Relaxed structures from a DFT study of gaseous P(OEt)3; name: triethoxyphosphine

They can include metastable forms and fragments. An ion may have rearranged or come apart. Learned potentials proposed many of the starting structures.

The neutral form of P(OEt)3 (6 C, 15 H, 3 O and 1 P atoms, singlet), relaxed in ωB97X-D3(BJ):
25
pbc="F F F"
P 0.188 -1.011 0.564
C 1.35 0.15 -2.987
C 1.122 0.39 -1.508
O 0.929 -0.88 -0.861
H 2.223 -0.501 -3.145
H 1.531 1.106 -3.503
H 0.473 -0.332 -3.445
H 0.236 1.022 -1.337
H 1.987 0.89 -1.044
C 1.671 1.226 3.388
C 0.569 0.448 2.695
O 0.964 0.189 1.345
H 2.605 0.645 3.405
H 1.862 2.174 2.862
H 1.381 1.456 4.425
H 0.378 -0.509 3.217
H -0.376 1.018 2.688
C -2.48 -0.945 -1.618
C -2.349 -0.972 -0.104
O -1.226 -0.206 0.339
H -2.554 0.092 -1.98
H -3.384 -1.489 -1.935
H -1.606 -1.417 -2.094
H -2.256 -2.013 0.259
H -3.238 -0.531 0.375

The cation of P(OEt)3 (6 C, 15 H, 3 O and 1 P atoms, charge +1, doublet), relaxed in ωB97X-D3(BJ):
25
pbc="F F F"
P 0.192 -0.14 -0.025
C -0.436 1.157 -2.884
C 0.542 0.023 -2.677
O 0.232 -0.744 -1.453
H -1.47 0.788 -2.935
H -0.357 1.913 -2.085
H -0.204 1.659 -3.836
H 1.582 0.365 -2.581
H 0.48 -0.734 -3.469
C -2.229 -1.987 0.967
C -0.788 -2.439 0.945
O 0.142 -1.292 1.011
H -2.447 -1.391 1.866
H -2.486 -1.4 0.07
H -2.881 -2.873 0.979
H -0.519 -3.03 1.828
H -0.529 -3.002 0.037
C 0.887 2.118 2.14
C 1.919 1.202 1.523
O 1.478 0.695 0.207
H -0.046 1.581 2.375
H 0.661 2.967 1.478
H 1.285 2.519 3.085
H 2.856 1.722 1.289
H 2.137 0.322 2.144
